Relaxed structures: Fm-3m Pt(111) on P63/mmc Pm(0001)

12 cells of Pt(111) on 7 of Pm(0001), with [1-21] along [5-4-10]; the film is strained by +0.5% and +0.5% in the plane and −0.4% along its normal. The learned potential PET-MAD placed the film on the substrate, for up to three pairs of terminations. DFT then relaxed up to 6 Å on each side of the interface, with the rest of the substrate held and the rest of the film rigid, and the same atoms of each slab alone.

The interface (Pm28Pt72), relaxed in r2SCAN+rVV10:
100
Lattice="-1.8302 9.5102 0 -7.321 -6.3401 0 0 0 35.84" pbc="T T F"
Pm -7.306 -4.234 6.672
Pm -5.476 -1.064 6.672
Pm -1.815 -1.063 6.672
Pm -7.306 2.107 6.672
Pm -3.645 2.107 6.672
Pm -5.476 5.277 6.672
Pm -1.815 5.277 6.672
Pm -5.472 -3.179 9.53
Pm -7.302 -0.009 9.53
Pm -3.641 -0.009 9.53
Pm -9.132 3.161 9.53
Pm -5.472 3.161 9.53
Pm -1.811 3.161 9.53
Pm -3.641 6.331 9.53
Pm -7.359 -4.144 12.412
Pm -5.498 -1 12.45
Pm -7.36 2.188 12.414
Pm -3.697 2.173 12.425
Pm -1.841 5.347 12.431
Pm -5.491 5.369 12.428
Pm -1.854 -0.982 12.496
Pm -5.609 1.21 15.436
Pm -7.378 4.345 15.43
Pm -3.721 4.289 15.499
Pm -1.866 7.419 15.505
Pm -7.381 -2.008 15.561
Pm -3.781 -2.008 15.587
Pm -1.844 1.206 15.578
Pt -7.047 2.388 17.679
Pt -5.891 4.939 17.728
Pt -7.046 -5.021 17.767
Pt -7.843 -0.273 17.782
Pt -4.29 2.701 17.752
Pt -1.583 3.364 17.796
Pt -5.919 -2.545 17.858
Pt -5.131 0.062 17.852
Pt -3.237 5.596 17.855
Pt -2.435 8.243 17.998
Pt -2.472 0.684 18.122
Pt -3.248 -1.933 18.194
Pt -7.582 -1.913 20.137
Pt -6.691 0.738 20.144
Pt -5.756 3.354 20.1
Pt -5.721 -4.036 20.17
Pt -1.159 1.824 20.24
Pt -8.472 2.89 20.19
Pt -3.005 3.871 20.165
Pt -2.057 6.538 20.224
Pt -4.864 -1.403 20.296
Pt -3.993 1.253 20.264
Pt -4.793 5.933 20.278
Pt -2.06 -0.849 20.385
Pt -7.254 3.907 22.444
Pt -7.252 -3.475 22.462
Pt -4.516 -2.989 22.499
Pt -6.392 -0.846 22.467
Pt -3.631 -0.334 22.529
Pt -0.838 0.226 22.514
Pt -8.196 1.269 22.466
Pt -5.478 1.779 22.464
Pt -2.7 2.298 22.484
Pt -4.524 4.371 22.468
Pt -1.784 4.928 22.459
Pt -3.594 7.032 22.52
Pt -6.952 -5.098 24.709
Pt -6.037 -2.457 24.709
Pt -3.292 -1.928 24.709
Pt -7.867 -0.343 24.709
Pt -5.122 0.185 24.709
Pt -2.377 0.713 24.709
Pt -6.952 2.299 24.709
Pt -4.207 2.827 24.709
Pt -1.461 3.355 24.709
Pt -6.037 4.94 24.709
Pt -3.292 5.469 24.709
Pt -2.377 8.11 24.709
Pt -5.732 -4.042 26.947
Pt -7.562 -1.928 26.947
Pt -4.817 -1.4 26.947
Pt -2.071 -0.872 26.947
Pt -6.647 0.713 26.947
Pt -3.902 1.242 26.947
Pt -1.156 1.77 26.947
Pt -8.477 2.827 26.947
Pt -5.732 3.355 26.947
Pt -2.986 3.883 26.947
Pt -4.817 5.997 26.947
Pt -2.071 6.525 26.947
Pt -7.26 -3.513 29.223
Pt -4.515 -2.984 29.223
Pt -6.345 -0.871 29.223
Pt -3.6 -0.343 29.223
Pt -0.854 0.186 29.223
Pt -8.175 1.242 29.223
Pt -5.43 1.771 29.223
Pt -2.685 2.299 29.223
Pt -7.26 3.884 29.223
Pt -4.515 4.412 29.223
Pt -1.77 4.941 29.223
Pt -3.6 7.054 29.223

The strained slab of Fm-3m Pt(111) alone (Pt72), relaxed in r2SCAN+rVV10:
72
Lattice="-1.8302 9.5102 0 -7.321 -6.3401 0 0 0 25.6" pbc="T T F"
Pt -7.272 -5.765 7.202
Pt -6.356 -3.124 7.202
Pt -3.611 -2.595 7.202
Pt -8.187 -1.01 7.202
Pt -5.441 -0.482 7.202
Pt -2.696 0.046 7.202
Pt -7.272 1.631 7.202
Pt -4.526 2.16 7.202
Pt -1.781 2.688 7.202
Pt -6.356 4.273 7.202
Pt -3.611 4.801 7.202
Pt -2.696 7.443 7.202
Pt -6.05 -4.71 9.472
Pt -7.88 -2.597 9.472
Pt -5.135 -2.069 9.472
Pt -2.39 -1.54 9.472
Pt -6.965 0.045 9.472
Pt -4.22 0.573 9.472
Pt -1.474 1.101 9.472
Pt -8.795 2.158 9.472
Pt -6.05 2.686 9.472
Pt -3.305 3.215 9.472
Pt -5.135 5.328 9.472
Pt -2.39 5.856 9.472
Pt -7.551 -4.191 11.7
Pt -4.805 -3.663 11.7
Pt -6.636 -1.549 11.7
Pt -3.89 -1.021 11.7
Pt -1.145 -0.492 11.7
Pt -8.466 0.564 11.7
Pt -5.721 1.092 11.7
Pt -2.975 1.621 11.7
Pt -7.551 3.206 11.7
Pt -4.805 3.734 11.7
Pt -2.06 4.263 11.7
Pt -3.89 6.376 11.7
Pt -7.234 -5.78 13.918
Pt -6.319 -3.138 13.918
Pt -3.574 -2.61 13.918
Pt -8.149 -1.025 13.918
Pt -5.404 -0.496 13.918
Pt -2.659 0.032 13.918
Pt -7.234 1.617 13.918
Pt -4.489 2.146 13.918
Pt -1.744 2.674 13.918
Pt -6.319 4.259 13.918
Pt -3.574 4.787 13.918
Pt -2.659 7.429 13.918
Pt -6.014 -4.723 16.155
Pt -7.844 -2.61 16.155
Pt -5.099 -2.082 16.155
Pt -2.354 -1.553 16.155
Pt -6.929 0.032 16.155
Pt -4.184 0.56 16.155
Pt -1.438 1.089 16.155
Pt -8.759 2.145 16.155
Pt -6.014 2.674 16.155
Pt -3.269 3.202 16.155
Pt -5.099 5.315 16.155
Pt -2.354 5.844 16.155
Pt -7.542 -4.194 18.431
Pt -4.797 -3.666 18.431
Pt -6.627 -1.552 18.431
Pt -3.882 -1.024 18.431
Pt -1.137 -0.496 18.431
Pt -8.458 0.561 18.431
Pt -5.712 1.089 18.431
Pt -2.967 1.618 18.431
Pt -7.542 3.203 18.431
Pt -4.797 3.731 18.431
Pt -2.052 4.259 18.431
Pt -3.882 6.373 18.431
